Relaxed point defects in CdPt4S5 (I-4m2)

Each is one defect in a periodic cell, named by the atoms that it adds and removes. Nearby atoms may have rearranged, and its site needn't be the most stable one. Unless it was free, the lattice is the bulk crystal's, which may come from another functional.

One interstitial Pt atom (Cd9Pt37S45, charge +1, atomic moments summing to 0.8 μB), loosely relaxed in r2SCAN+rVV10:
91
Lattice="10.6506 0 0 0 10.6506 0 5.3253 5.3253 15.5015" pbc="T T T"
Pt 3.535 1.775 1.476
Pt 7.095 1.785 1.453
Pt 10.632 1.77 1.487
Pt 3.535 5.323 1.474
Pt 7.094 5.313 1.452
Pt 10.633 5.322 1.486
Pt 3.534 8.874 1.491
Pt 7.019 8.874 1.5
Pt 10.591 8.872 1.479
S 3.548 3.549 2.976
S 7.114 3.549 2.97
S 10.651 3.546 2.985
S 7.026 7.038 2.952
S 3.448 7.084 2.967
S 10.576 7.103 2.967
S 10.577 10.638 2.968
S 3.45 10.663 2.968
S 7.029 10.709 2.953
Pt 5.221 6.853 4.429
Pt 8.799 6.993 4.438
Pt 8.801 10.749 4.439
Pt 5.223 10.896 4.43
Pt 1.782 3.547 4.464
Pt 5.333 3.549 4.466
Pt 8.884 3.549 4.473
Pt 1.678 7.096 4.45
Pt 1.68 10.655 4.451
Pt 6.384 8.875 5.758
S 7.061 6.763 5.94
S 7.063 10.987 5.94
S 3.561 3.549 5.978
S 10.66 3.541 5.978
S 7.11 3.55 6.004
S 3.442 7.035 5.958
S 10.564 7.095 5.967
S 10.565 10.638 5.968
S 3.445 10.716 5.958
Cd 4.059 8.875 7.555
Cd 3.477 5.308 7.743
Cd 10.626 5.327 7.708
Cd 11.101 8.864 7.655
Cd 3.478 12.441 7.744
Cd 10.626 12.404 7.709
Cd 7.062 5.204 7.919
Cd 7.062 12.548 7.918
Cd 7.557 8.883 8.063
S 12.823 8.879 9.422
S 5.226 5.334 9.525
S 8.914 5.331 9.52
S 12.377 5.322 9.483
S 5.227 12.417 9.526
S 8.913 12.423 9.52
S 12.377 12.435 9.483
S 5.556 8.876 9.552
S 9.394 8.878 9.586
Pt 5.367 7.105 11.034
Pt 8.953 7.107 11.031
Pt 12.497 7.115 10.961
Pt 5.368 10.646 11.036
Pt 8.953 10.647 11.032
Pt 12.499 10.643 10.962
Pt 5.261 14.201 11.026
Pt 8.861 14.203 11.023
Pt 12.378 14.205 10.996
S 12.49 8.879 12.445
S 5.292 5.323 12.502
S 8.826 5.327 12.496
S 12.389 5.344 12.466
S 5.388 8.876 12.506
S 8.915 8.877 12.505
S 5.29 12.43 12.502
S 8.825 12.43 12.496
S 12.388 12.414 12.466
Pt 7.063 5.317 13.994
Pt 10.614 5.332 13.974
Pt 14.161 5.321 13.978
Pt 7.151 8.876 14
Pt 10.708 8.88 13.957
Pt 14.252 8.878 13.966
Pt 7.06 12.441 13.993
Pt 10.612 12.429 13.974
Pt 14.16 12.438 13.979
S 15.934 5.321 15.485
S 5.358 8.872 15.489
S 8.939 8.874 15.478
S 12.473 8.874 15.451
S 8.85 12.432 15.483
S 12.385 12.435 15.477
S 15.933 12.423 15.485
S 8.852 15.969 15.484
S 12.388 15.966 15.477

S in place of one Pt atom (Cd9Pt35S46, charge -2), loosely relaxed in r2SCAN+rVV10:
90
Lattice="10.6506 0 0 0 10.6506 0 5.3253 5.3253 15.5015" pbc="T T T"
S 3.405 0.013 0.019
S 10.404 10.524 0.02
S 9.673 1.381 1.084
Pt 3.523 1.781 1.522
Pt 7.086 1.785 1.496
Pt 3.573 5.334 1.507
Pt 7.078 5.331 1.506
Pt 10.673 5.296 1.509
Pt 3.54 8.884 1.514
Pt 7.048 8.871 1.507
Pt 10.672 8.806 1.561
S 10.696 3.511 3.001
S 3.565 3.569 3.01
S 7.118 3.558 2.999
S 10.695 7.035 3.037
S 3.585 7.104 3.015
S 7.133 7.1 3.018
S 3.594 10.634 3.041
S 7.16 10.639 3.005
S 10.828 10.544 3.088
Pt 1.795 3.612 4.503
Pt 5.347 3.558 4.487
Pt 8.908 3.586 4.477
Pt 1.816 7.08 4.515
Pt 5.358 7.115 4.502
Pt 8.913 7.082 4.51
Pt 8.976 10.579 4.489
Pt 5.411 10.662 4.499
Pt 1.867 10.496 4.603
S 10.669 3.495 5.982
S 3.586 3.573 6.013
S 7.119 3.581 6.001
S 10.685 7.017 6.019
S 3.592 7.134 6.027
S 7.126 7.132 6.019
S 10.705 10.54 6.035
S 7.186 10.686 5.995
S 3.699 10.692 6.075
Cd 3.523 5.343 7.748
Cd 7.027 5.35 7.746
Cd 7.206 8.927 7.742
Cd 10.701 12.357 7.713
Cd 7.16 12.458 7.737
Cd 10.589 5.226 7.754
Cd 10.769 8.77 7.769
Cd 3.694 8.911 7.77
Cd 3.62 12.478 7.772
S 8.817 5.315 9.485
S 12.385 5.331 9.48
S 5.283 5.37 9.522
S 5.447 8.89 9.518
S 8.978 8.875 9.483
S 12.542 8.871 9.499
S 8.934 12.434 9.482
S 12.463 12.425 9.478
S 5.395 12.483 9.498
Pt 5.289 7.139 11.037
Pt 8.858 7.101 10.987
Pt 12.386 7.1 11.003
Pt 8.915 10.647 10.994
Pt 12.413 10.65 10.999
Pt 5.334 10.692 10.991
Pt 5.309 14.239 11.019
Pt 8.809 14.2 11.004
Pt 12.353 14.203 10.986
S 5.187 5.341 12.51
S 8.708 5.336 12.488
S 12.257 5.316 12.473
S 5.307 8.95 12.48
S 8.885 8.869 12.469
S 12.4 8.88 12.489
S 5.275 12.45 12.491
S 8.825 12.422 12.482
S 12.363 12.432 12.479
Pt 14.034 5.187 13.947
Pt 7.105 9.007 13.932
Pt 10.474 5.309 13.976
Pt 6.914 5.37 14.041
Pt 10.635 8.887 13.986
Pt 14.197 8.997 13.966
Pt 7.047 12.412 13.983
Pt 10.593 12.436 13.984
Pt 14.144 12.436 13.984
S 5.374 9.002 15.397
S 8.849 8.898 15.496
S 12.405 8.908 15.486
S 8.825 12.433 15.497
S 12.366 12.427 15.496
S 15.929 12.405 15.499
S 12.249 15.931 15.47

S in place of one Pt atom (Cd9Pt35S46, charge -1, atomic moments summing to 0.8 μB), loosely relaxed in r2SCAN+rVV10:
90
Lattice="10.6506 0 0 0 10.6506 0 5.3253 5.3253 15.5015" pbc="T T T"
S 3.414 0.013 0.02
S 3.503 7.106 -0.001
S 10.605 7.082 0
S 10.41 10.536 0.035
S 9.604 1.405 1.153
Pt 3.552 1.782 1.515
Pt 7.082 1.755 1.48
Pt 3.575 5.331 1.506
Pt 7.081 5.314 1.502
Pt 10.673 5.294 1.504
Pt 3.541 8.88 1.513
Pt 7.053 8.852 1.505
Pt 10.67 8.814 1.56
S 7.107 3.544 2.997
S 10.662 3.507 2.987
S 3.554 3.561 3.002
S 10.691 7.038 3.033
S 3.581 7.102 3.013
S 7.129 7.086 3.012
S 3.605 10.637 3.035
S 7.161 10.617 3.01
S 10.833 10.546 3.083
Pt 5.33 3.545 4.48
Pt 1.774 3.584 4.481
Pt 8.889 3.574 4.473
Pt 1.812 7.079 4.509
Pt 5.356 7.114 4.495
Pt 8.907 7.079 4.502
Pt 8.985 10.587 4.483
Pt 5.413 10.658 4.499
Pt 1.877 10.518 4.585
S 10.653 3.491 5.975
S 3.561 3.58 5.994
S 7.1 3.575 5.999
S 10.679 7.018 6.012
S 3.589 7.135 6.019
S 7.125 7.126 6.012
S 10.716 10.554 6.031
S 7.195 10.681 5.994
S 3.696 10.691 6.069
Cd 3.511 5.347 7.745
Cd 7.018 5.347 7.746
Cd 7.216 8.917 7.742
Cd 10.705 12.364 7.723
Cd 7.163 12.456 7.74
Cd 10.58 5.227 7.752
Cd 10.771 8.771 7.764
Cd 3.693 8.907 7.77
Cd 3.621 12.489 7.766
S 8.806 5.311 9.492
S 12.375 5.324 9.481
S 5.271 5.382 9.523
S 5.45 8.908 9.516
S 8.984 8.867 9.493
S 12.541 8.869 9.5
S 8.935 12.442 9.494
S 12.47 12.423 9.484
S 5.394 12.502 9.501
Pt 8.845 7.095 10.997
Pt 12.393 7.098 11.002
Pt 5.289 7.156 11.033
Pt 8.923 10.65 10.997
Pt 12.427 10.647 11.003
Pt 5.336 10.709 10.993
Pt 8.799 14.201 11.02
Pt 12.359 14.197 10.992
Pt 5.306 14.258 11.028
S 8.705 5.337 12.502
S 12.265 5.316 12.471
S 5.188 5.369 12.514
S 8.897 8.871 12.466
S 12.419 8.875 12.488
S 5.32 8.962 12.479
S 8.826 12.42 12.489
S 12.369 12.427 12.483
S 5.28 12.464 12.494
Pt 7.119 9.01 13.932
Pt 14.027 5.224 13.962
Pt 10.479 5.311 13.981
Pt 6.925 5.398 14.038
Pt 10.649 8.88 13.981
Pt 14.217 8.985 13.973
Pt 7.05 12.411 13.99
Pt 10.597 12.435 13.988
Pt 14.149 12.44 13.988
S 5.396 8.995 15.403
S 8.864 8.898 15.491
S 12.415 8.895 15.479
S 12.37 12.411 15.495
S 12.249 15.911 15.471

S in place of one Pt atom (Cd9Pt35S46, charge +1, atomic moments summing to 0.8 μB), loosely relaxed in r2SCAN+rVV10:
90
Lattice="10.6506 0 0 0 10.6506 0 5.3253 5.3253 15.5015" pbc="T T T"
S 3.562 -0.001 0.001
S 7.096 0.005 0.001
S 3.563 3.546 0.001
S 7.097 3.552 0.002
S 10.651 7.106 0.007
Pt 3.582 1.772 1.508
Pt 7.07 1.776 1.509
S 10.642 1.785 1.513
Pt 3.555 5.323 1.502
Pt 7.094 5.328 1.504
Pt 10.652 5.294 1.501
Pt 3.563 8.872 1.503
Pt 7.104 8.877 1.503
Pt 10.659 8.918 1.499
S 3.558 3.55 3.003
S 7.092 3.555 3.005
S 3.557 7.097 3
S 7.099 7.104 3
S 10.651 7.106 2.989
S 3.561 10.644 3.006
S 7.095 10.649 3.004
S 10.651 3.592 3.051
S 10.652 10.616 3.054
Pt 1.775 3.548 4.49
Pt 5.323 3.557 4.492
Pt 8.871 3.553 4.491
Pt 1.778 7.096 4.476
Pt 5.327 7.096 4.485
Pt 8.876 7.103 4.478
Pt 1.781 10.64 4.494
Pt 5.328 10.631 4.493
Pt 8.877 10.647 4.493
S 3.546 3.54 5.995
S 10.649 3.547 6.011
S 7.097 3.56 6.002
S 3.547 7.083 5.99
S 7.107 7.11 5.991
S 10.653 7.094 5.989
S 3.554 10.636 6.005
S 10.654 10.642 6.015
S 7.106 10.652 5.997
Cd 3.549 8.85 7.749
Cd 3.54 5.314 7.753
Cd 7.099 5.341 7.751
Cd 10.643 5.33 7.757
Cd 7.11 8.879 7.754
Cd 10.658 8.856 7.758
Cd 3.537 12.414 7.754
Cd 7.1 12.434 7.752
Cd 10.642 12.421 7.762
S 5.321 5.33 9.496
S 8.869 5.324 9.506
S 12.42 5.33 9.503
S 5.327 8.88 9.494
S 8.881 8.871 9.506
S 12.431 8.877 9.505
S 5.32 12.431 9.496
S 8.868 12.422 9.506
S 12.421 12.43 9.504
Pt 5.327 7.105 11.006
Pt 8.869 7.097 11.018
Pt 12.437 7.103 11.016
Pt 8.873 10.647 11.016
Pt 5.327 10.656 11.007
Pt 12.434 10.654 11.013
Pt 5.323 14.204 11.009
Pt 8.868 14.196 11.015
Pt 12.428 14.203 11.013
S 5.328 5.329 12.486
S 8.879 5.319 12.495
S 12.424 5.326 12.494
S 5.33 8.882 12.484
S 8.881 8.874 12.497
S 12.428 8.881 12.495
S 5.327 12.43 12.494
S 8.873 12.423 12.497
S 12.428 12.429 12.494
Pt 7.105 5.324 13.995
Pt 10.653 5.314 13.991
Pt 14.201 5.315 13.993
Pt 7.106 8.871 13.996
Pt 10.656 8.876 13.992
Pt 14.204 8.854 13.993
Pt 7.103 12.424 13.999
Pt 10.653 12.418 13.993
Pt 14.2 12.409 13.995
S 5.33 8.907 15.459
S 8.881 12.424 15.499
S 12.426 12.428 15.499
S 5.326 15.955 15.457

Cd in place of one S atom (Cd10Pt36S44, charge +2), loosely relaxed in r2SCAN+rVV10:
90
Lattice="10.6506 0 0 0 10.6506 0 5.3253 5.3253 15.5015" pbc="T T T"
S 3.546 3.441 0.002
S 7.096 3.448 0.001
S 10.646 3.467 0.009
Pt 3.487 1.674 1.525
Pt 7.155 1.682 1.524
Pt 10.647 1.702 1.539
Pt 3.539 5.223 1.503
Pt 7.126 5.229 1.503
Pt 10.657 5.258 1.504
Pt 3.529 8.778 1.505
Pt 7.136 8.784 1.504
Pt 10.66 8.798 1.477
S 3.518 3.454 3.015
S 7.129 3.459 3.014
S 10.649 3.518 3.033
S 3.546 6.999 2.997
S 7.112 7.006 2.996
S 10.654 7.053 2.988
S 3.53 10.543 3.015
S 7.129 10.548 3.014
S 10.655 10.522 2.998
Pt 5.323 3.469 4.471
Pt 1.766 3.594 4.535
Pt 8.879 3.596 4.534
Pt 5.329 7.039 4.471
Pt 1.774 7.138 4.48
Pt 8.883 7.142 4.479
Pt 1.71 10.445 4.51
Pt 8.948 10.448 4.509
Pt 5.329 10.543 4.491
Cd 10.659 12.087 5.811
S 3.569 3.489 5.998
S 7.077 3.497 5.997
S 3.557 7.067 5.985
S 7.101 7.08 5.985
S 10.655 7.512 5.976
S 3.535 10.513 5.993
S 7.125 10.525 5.992
S 10.647 3.918 6.125
Cd 10.66 9.668 7.404
Cd 3.606 5.277 7.708
Cd 7.038 5.289 7.703
Cd 3.6 12.314 7.69
Cd 7.062 12.325 7.692
Cd 3.542 8.771 7.819
Cd 7.128 8.787 7.82
Cd 10.647 6.072 7.918
Cd 10.653 3.083 8.664
S 9.026 8.875 9.401
S 12.292 8.894 9.397
S 5.325 5.307 9.505
S 8.824 5.287 9.454
S 12.471 5.299 9.456
S 5.333 8.85 9.52
S 8.795 12.33 9.475
S 12.52 12.344 9.479
S 5.33 12.394 9.489
Pt 5.328 7.079 11.018
Pt 8.912 7.068 10.97
Pt 12.381 7.083 10.969
Pt 5.328 10.628 11.015
Pt 8.904 10.591 11.001
Pt 12.403 10.606 11.001
Pt 8.797 14.147 11.003
Pt 5.326 14.177 11.007
Pt 12.497 14.162 11.006
S 5.321 5.304 12.491
S 8.868 5.302 12.474
S 12.424 5.317 12.474
S 5.321 8.85 12.5
S 8.881 8.819 12.476
S 12.41 8.831 12.475
S 5.323 12.401 12.489
S 8.865 12.374 12.488
S 12.43 12.386 12.49
Pt 7.098 5.301 13.986
Pt 10.646 5.294 13.979
Pt 14.197 5.313 13.985
Pt 7.098 8.8 13.992
Pt 10.646 8.791 13.99
Pt 14.193 8.809 13.991
Pt 7.099 12.368 13.987
Pt 10.648 12.388 13.982
Pt 14.198 12.378 13.988
S 5.323 12.341 15.483
S 8.877 12.33 15.495
S 12.42 12.336 15.495
S 5.322 15.925 15.494
S 8.869 15.894 15.497
S 12.426 15.9 15.496

Cd in place of one S atom (Cd10Pt36S44, charge -2), loosely relaxed in r2SCAN+rVV10:
90
Lattice="10.6506 0 0 0 10.6506 0 5.3253 5.3253 15.5015" pbc="T T T"
S 0.006 3.539 0.005
S 0.011 7.121 0.01
S 10.664 10.651 0.053
Pt 3.646 1.792 1.471
Pt 7.017 1.798 1.469
Pt 10.65 1.773 1.543
Pt 3.556 5.331 1.507
Pt 7.098 5.344 1.507
Pt 10.651 5.328 1.494
Pt 3.625 8.877 1.473
Pt 7.023 8.88 1.482
Pt 10.647 8.883 1.55
S 3.616 10.66 2.939
S 7.032 10.671 2.946
S 3.569 3.553 3.006
S 7.074 3.561 3.004
S 10.646 3.573 3.001
S 3.576 7.111 3.006
S 7.093 7.115 3.011
S 10.657 7.076 3.007
S 10.648 10.661 3.088
Pt 1.771 3.592 4.485
Pt 5.32 3.577 4.506
Pt 8.87 3.608 4.484
Pt 1.78 7.033 4.49
Pt 8.886 7.042 4.493
Pt 5.333 7.081 4.505
Pt 8.86 10.633 4.514
Pt 1.772 10.702 4.525
Pt 5.321 10.655 4.474
S 3.54 3.53 6.015
S 7.101 3.525 6.014
S 10.644 3.637 6.009
S 10.663 6.927 6.03
S 3.554 7.099 6.011
S 7.111 7.094 6.017
S 7.091 10.633 6.001
S 3.548 10.667 5.996
Cd 10.652 9.313 6.094
Cd 10.624 11.907 6.222
Cd 3.561 5.316 7.738
Cd 7.087 5.309 7.741
Cd 3.429 8.908 7.748
Cd 7.148 8.887 7.775
Cd 3.45 12.392 7.79
Cd 7.201 12.378 7.776
Cd 10.651 5.244 7.953
Cd 10.632 10.592 8.639
S 5.323 5.323 9.506
S 8.911 8.819 9.493
S 12.349 8.822 9.497
S 5.288 8.862 9.467
S 5.328 12.442 9.47
S 8.954 12.492 9.497
S 12.331 12.494 9.49
S 8.8 5.328 9.554
S 12.501 5.335 9.552
Pt 5.325 7.102 11.013
Pt 5.317 10.652 10.99
Pt 8.771 10.655 10.989
Pt 12.513 10.66 10.987
Pt 5.332 14.199 11.018
Pt 8.843 7.113 11.053
Pt 12.464 7.115 11.054
Pt 8.834 14.198 11.058
Pt 12.473 14.2 11.05
S 5.339 5.329 12.52
S 8.863 5.336 12.528
S 12.467 5.332 12.528
S 5.329 8.883 12.484
S 8.86 8.904 12.49
S 12.452 8.908 12.491
S 5.337 12.419 12.49
S 8.865 12.405 12.493
S 12.457 12.413 12.489
Pt 7.112 5.332 14.034
Pt 10.662 5.326 13.987
Pt 14.219 5.318 14.035
Pt 7.102 8.884 13.994
Pt 10.656 8.937 13.971
Pt 14.211 8.88 13.994
Pt 7.109 12.41 13.999
Pt 10.661 12.371 13.974
Pt 14.215 12.408 13.996
S 8.921 5.334 15.497
S 12.409 5.333 15.499
S 8.887 8.906 15.484
S 12.426 8.914 15.484
S 8.892 12.411 15.489
S 12.432 12.421 15.487

Cd in place of one S atom (Cd10Pt36S44, charge +1, atomic moments summing to 0.7 μB), loosely relaxed in r2SCAN+rVV10:
90
Lattice="10.6506 0 0 0 10.6506 0 5.3253 5.3253 15.5015" pbc="T T T"
S 0.002 3.514 0.001
S 3.544 3.474 0.005
S 7.109 3.479 0.003
S 3.545 7.009 0.001
S 7.106 7.013 0
Pt 10.641 8.822 1.448
Pt 3.526 1.691 1.51
Pt 7.113 1.697 1.508
Pt 10.647 1.729 1.501
Pt 3.533 5.241 1.519
Pt 7.129 5.244 1.519
Pt 10.658 5.282 1.518
Pt 3.538 8.792 1.497
Pt 7.095 8.795 1.495
S 10.652 10.56 2.932
S 3.529 3.46 3.018
S 7.118 3.463 3.017
S 10.65 3.513 3.024
S 3.542 7.026 3.011
S 7.111 7.029 3.009
S 10.653 7.096 2.996
S 3.562 10.563 2.99
S 7.092 10.566 2.988
Pt 1.689 10.474 4.405
Pt 8.962 10.476 4.403
Pt 5.323 3.471 4.483
Pt 1.767 3.561 4.529
Pt 8.879 3.561 4.527
Pt 5.327 7.052 4.487
Pt 1.765 7.181 4.496
Pt 8.888 7.179 4.494
Pt 5.328 10.55 4.484
Cd 10.653 11.947 5.937
S 3.562 3.491 6.008
S 7.085 3.489 6.005
S 3.552 7.085 5.999
S 7.104 7.083 5.999
S 10.652 7.587 5.998
S 3.494 10.528 5.955
S 7.163 10.526 5.955
S 10.647 3.857 6.082
Cd 10.666 9.721 7.611
Cd 3.573 5.289 7.715
Cd 7.065 5.286 7.712
Cd 3.576 12.294 7.683
Cd 7.071 12.292 7.681
Cd 10.645 6.006 7.846
Cd 3.528 8.825 7.8
Cd 7.158 8.822 7.802
Cd 10.646 2.95 8.575
S 5.322 5.295 9.49
S 8.848 5.277 9.462
S 12.443 5.288 9.465
S 5.34 8.843 9.496
S 8.997 8.841 9.455
S 12.332 8.855 9.453
S 8.76 12.342 9.514
S 5.325 12.381 9.473
S 12.54 12.356 9.517
Pt 5.331 7.069 11.001
Pt 8.905 7.053 10.992
Pt 12.396 7.066 10.991
Pt 5.331 10.615 11.003
Pt 8.899 10.582 11.016
Pt 12.408 10.594 11.017
Pt 8.801 14.14 11.019
Pt 5.326 14.164 10.994
Pt 12.493 14.152 11.022
S 5.324 5.293 12.476
S 8.882 5.286 12.484
S 12.416 5.298 12.486
S 5.327 8.841 12.488
S 8.888 8.809 12.491
S 12.414 8.819 12.49
S 5.325 12.389 12.481
S 8.873 12.367 12.5
S 12.427 12.376 12.501
Pt 7.101 5.289 13.974
Pt 10.648 5.277 13.991
Pt 14.198 5.288 13.974
Pt 7.103 8.82 13.989
Pt 10.652 8.799 14.004
Pt 14.202 8.818 13.988
Pt 7.1 12.349 13.987
Pt 14.201 12.347 13.987
Pt 10.65 12.376 13.998
S 5.326 12.345 15.482
S 5.325 15.944 15.468
S 8.868 15.905 15.492
S 12.431 15.91 15.491

Cd in place of one S atom (Cd10Pt36S44, charge -1, atomic moments summing to 0.8 μB), loosely relaxed in r2SCAN+rVV10:
90
Lattice="10.6506 0 0 0 10.6506 0 5.3253 5.3253 15.5015" pbc="T T T"
S 3.571 0.007 0.005
S 7.094 0.008 0.005
S 10.656 10.655 0.019
Pt 3.601 1.786 1.492
Pt 7.049 1.788 1.492
Pt 10.648 1.781 1.51
Pt 3.554 5.332 1.508
Pt 7.099 5.336 1.507
Pt 10.653 5.331 1.491
Pt 3.595 8.879 1.495
Pt 7.057 8.881 1.497
Pt 10.659 8.881 1.514
S 3.567 3.555 3.007
S 7.08 3.558 3.006
S 10.647 3.571 2.993
S 3.572 7.11 3.008
S 7.093 7.11 3.009
S 10.657 7.086 2.997
S 3.615 10.659 2.974
S 7.04 10.663 2.977
S 10.648 10.66 3.007
Pt 1.773 3.594 4.48
Pt 5.322 3.562 4.503
Pt 8.871 3.602 4.481
Pt 1.78 7.04 4.483
Pt 8.883 7.04 4.485
Pt 5.332 7.094 4.503
Pt 8.919 10.645 4.459
Pt 1.726 10.679 4.458
Pt 5.325 10.654 4.501
S 3.542 3.531 6.01
S 7.103 3.526 6.01
S 10.647 3.66 6.008
S 10.659 6.936 6.018
S 3.553 7.105 6.009
S 7.111 7.098 6.01
S 7.142 10.641 5.995
S 3.506 10.662 5.992
Cd 10.66 9.318 6.15
Cd 10.631 11.934 6.239
Cd 3.556 5.318 7.736
Cd 7.079 5.312 7.737
Cd 3.451 8.904 7.76
Cd 7.161 8.889 7.772
Cd 3.459 12.398 7.789
Cd 7.194 12.388 7.78
Cd 10.644 5.279 7.959
Cd 10.641 10.602 8.675
S 5.319 5.325 9.502
S 8.912 8.819 9.502
S 12.363 8.818 9.502
S 5.306 8.868 9.465
S 5.328 12.436 9.468
S 8.949 12.484 9.502
S 12.345 12.485 9.5
S 8.792 5.326 9.554
S 12.497 5.326 9.553
Pt 5.325 7.104 11.007
Pt 5.324 10.652 10.992
Pt 8.779 10.651 11.002
Pt 12.514 10.652 11
Pt 5.33 14.199 11.01
Pt 8.85 7.107 11.055
Pt 12.45 7.106 11.054
Pt 8.847 14.196 11.056
Pt 12.454 14.195 11.054
S 5.332 5.329 12.505
S 8.87 5.329 12.529
S 12.444 5.328 12.529
S 5.329 8.881 12.484
S 8.864 8.893 12.498
S 12.443 8.893 12.496
S 5.334 12.421 12.486
S 8.869 12.411 12.498
S 12.447 12.411 12.496
Pt 7.106 5.322 14.02
Pt 10.656 5.321 14.005
Pt 14.209 5.324 14.019
Pt 7.102 8.873 13.995
Pt 10.654 8.915 13.984
Pt 14.207 8.881 13.993
Pt 7.107 12.415 13.998
Pt 10.659 12.383 13.986
Pt 14.211 12.418 13.995
S 5.328 8.878 15.497
S 8.882 8.894 15.495
S 12.429 8.897 15.493
S 5.333 12.436 15.5
S 8.886 12.422 15.497
S 12.433 12.426 15.495

Pt in place of one S atom (Cd9Pt37S44, charge -2), loosely relaxed in r2SCAN+rVV10:
90
Lattice="10.6506 0 0 0 10.6506 0 5.3253 5.3253 15.5015" pbc="T T T"
S 10.645 3.521 0.003
S 0.028 10.645 0.007
S 3.573 10.642 0.002
S 7.126 10.634 0.008
Pt 3.579 1.77 1.494
Pt 7.095 1.764 1.499
Pt 10.658 1.752 1.531
Pt 3.55 5.32 1.507
Pt 7.085 5.308 1.508
Pt 10.648 5.311 1.486
Pt 10.667 8.849 1.477
Pt 3.589 8.87 1.5
Pt 7.091 8.859 1.499
S 3.553 3.54 3.011
S 7.082 3.532 3.011
S 10.641 3.574 3.003
S 3.566 7.094 3.01
S 7.086 7.083 3.008
S 10.651 7.085 2.991
S 7.134 10.645 2.99
S 10.7 10.575 2.992
S 3.635 10.657 2.984
Pt 8.961 10.448 4.42
Pt 1.815 10.517 4.401
Pt 5.313 3.526 4.502
Pt 1.759 3.65 4.491
Pt 8.868 3.641 4.489
Pt 1.765 7.108 4.487
Pt 5.326 7.076 4.505
Pt 8.877 7.109 4.486
Pt 5.391 10.619 4.485
S 3.533 3.516 6.015
S 7.094 3.486 6.009
S 10.631 3.878 6.022
S 3.54 7.079 6.013
S 7.104 7.06 6.015
S 10.641 7.309 6.005
S 7.19 10.541 5.984
S 3.579 10.606 5.969
Cd 10.73 12.125 6.03
Pt 10.756 9.563 6.152
Cd 7.11 5.263 7.742
Cd 3.256 8.885 7.74
Cd 7.193 12.311 7.742
Cd 3.531 5.294 7.752
Cd 7.113 8.829 7.805
Cd 3.421 12.344 7.763
Cd 10.658 5.684 7.899
Cd 10.614 10.629 8.559
S 5.203 8.829 9.438
S 5.313 12.392 9.437
S 5.325 5.292 9.486
S 8.842 5.304 9.534
S 12.456 5.295 9.549
S 8.891 8.792 9.506
S 12.257 8.759 9.537
S 8.931 12.421 9.485
S 12.32 12.425 9.49
Pt 5.304 7.071 10.993
Pt 5.302 10.606 10.971
Pt 8.773 10.612 11.004
Pt 12.477 10.602 11
Pt 12.42 14.144 11.044
Pt 5.338 14.156 10.987
Pt 8.893 14.159 11.032
Pt 8.835 7.074 11.057
Pt 12.453 7.058 11.079
S 5.347 5.284 12.486
S 8.895 5.282 12.519
S 12.457 5.264 12.535
S 5.311 8.845 12.476
S 8.852 8.86 12.501
S 12.43 8.856 12.507
S 5.333 12.381 12.464
S 8.873 12.382 12.487
S 12.437 12.366 12.489
Pt 7.123 5.287 14.005
Pt 10.674 5.282 14.014
Pt 14.231 5.276 14.012
Pt 7.088 8.845 13.993
Pt 10.64 8.874 13.993
Pt 14.194 8.853 13.997
Pt 7.106 12.387 13.98
Pt 10.655 12.361 13.984
Pt 14.206 12.379 13.978
S 8.861 8.878 15.496
S 12.419 8.871 15.495
S 5.33 12.397 15.476
S 8.876 12.412 15.496
S 12.432 12.401 15.493

Pt in place of one S atom (Cd9Pt37S44, charge -1, atomic moments summing to 0.8 μB), loosely relaxed in r2SCAN+rVV10:
90
Lattice="10.6506 0 0 0 10.6506 0 5.3253 5.3253 15.5015" pbc="T T T"
S 10.646 3.525 0.004
S 0.025 10.646 0.004
S 3.567 10.64 0
S 7.126 10.634 0.004
Pt 3.565 1.767 1.497
Pt 7.103 1.762 1.501
Pt 10.652 1.756 1.528
Pt 3.548 5.317 1.506
Pt 7.094 5.308 1.506
Pt 10.648 5.314 1.49
Pt 3.573 8.868 1.504
Pt 7.098 8.86 1.503
Pt 10.664 8.854 1.483
S 3.549 3.537 3.007
S 7.092 3.532 3.007
S 10.644 3.572 3.002
S 3.56 7.09 3.007
S 7.09 7.083 3.005
S 10.65 7.09 2.99
S 7.13 10.643 2.997
S 10.691 10.584 3.004
S 3.614 10.654 2.991
Pt 1.811 10.509 4.439
Pt 5.317 3.523 4.491
Pt 8.873 3.644 4.487
Pt 1.761 3.653 4.488
Pt 1.764 7.101 4.485
Pt 5.324 7.076 4.497
Pt 8.878 7.102 4.483
Pt 8.94 10.455 4.45
Pt 5.376 10.62 4.493
S 3.54 3.519 6.003
S 7.095 3.497 5.999
S 10.637 3.862 6.025
S 3.543 7.076 6.005
S 7.102 7.061 6.006
S 10.64 7.264 6.01
S 3.577 10.602 5.988
S 7.166 10.552 5.995
Cd 10.711 12.116 6.011
Pt 10.731 9.539 6.154
Cd 3.555 5.292 7.744
Cd 7.101 5.268 7.738
Cd 7.172 12.338 7.738
Cd 7.11 8.815 7.796
Cd 3.333 8.857 7.754
Cd 3.445 12.369 7.759
Cd 10.656 5.64 7.904
Cd 10.605 10.626 8.585
S 5.314 12.394 9.448
S 5.329 5.298 9.49
S 8.837 5.304 9.528
S 12.468 5.295 9.533
S 5.232 8.835 9.459
S 8.886 8.816 9.502
S 12.286 8.793 9.518
S 8.916 12.409 9.48
S 12.331 12.405 9.478
Pt 5.309 7.073 11
Pt 8.846 7.075 11.045
Pt 5.307 10.614 10.984
Pt 8.75 10.619 11.015
Pt 12.5 10.608 11.008
Pt 12.407 14.148 11.026
Pt 5.335 14.162 10.987
Pt 8.902 14.161 11.023
Pt 12.443 7.061 11.056
S 5.343 5.287 12.485
S 8.898 5.285 12.509
S 12.449 5.27 12.517
S 5.316 8.846 12.482
S 8.857 8.856 12.501
S 12.431 8.851 12.503
S 5.33 12.393 12.47
S 8.874 12.392 12.491
S 12.433 12.38 12.49
Pt 7.121 5.287 13.995
Pt 10.672 5.287 14.01
Pt 14.226 5.277 14.002
Pt 7.092 8.827 13.995
Pt 14.196 8.83 13.997
Pt 10.643 8.86 13.995
Pt 7.104 12.403 13.982
Pt 10.653 12.368 13.99
Pt 14.205 12.397 13.981
S 8.866 8.872 15.497
S 12.422 8.865 15.497
S 5.328 12.405 15.479
S 8.874 12.414 15.497
S 12.432 12.407 15.495
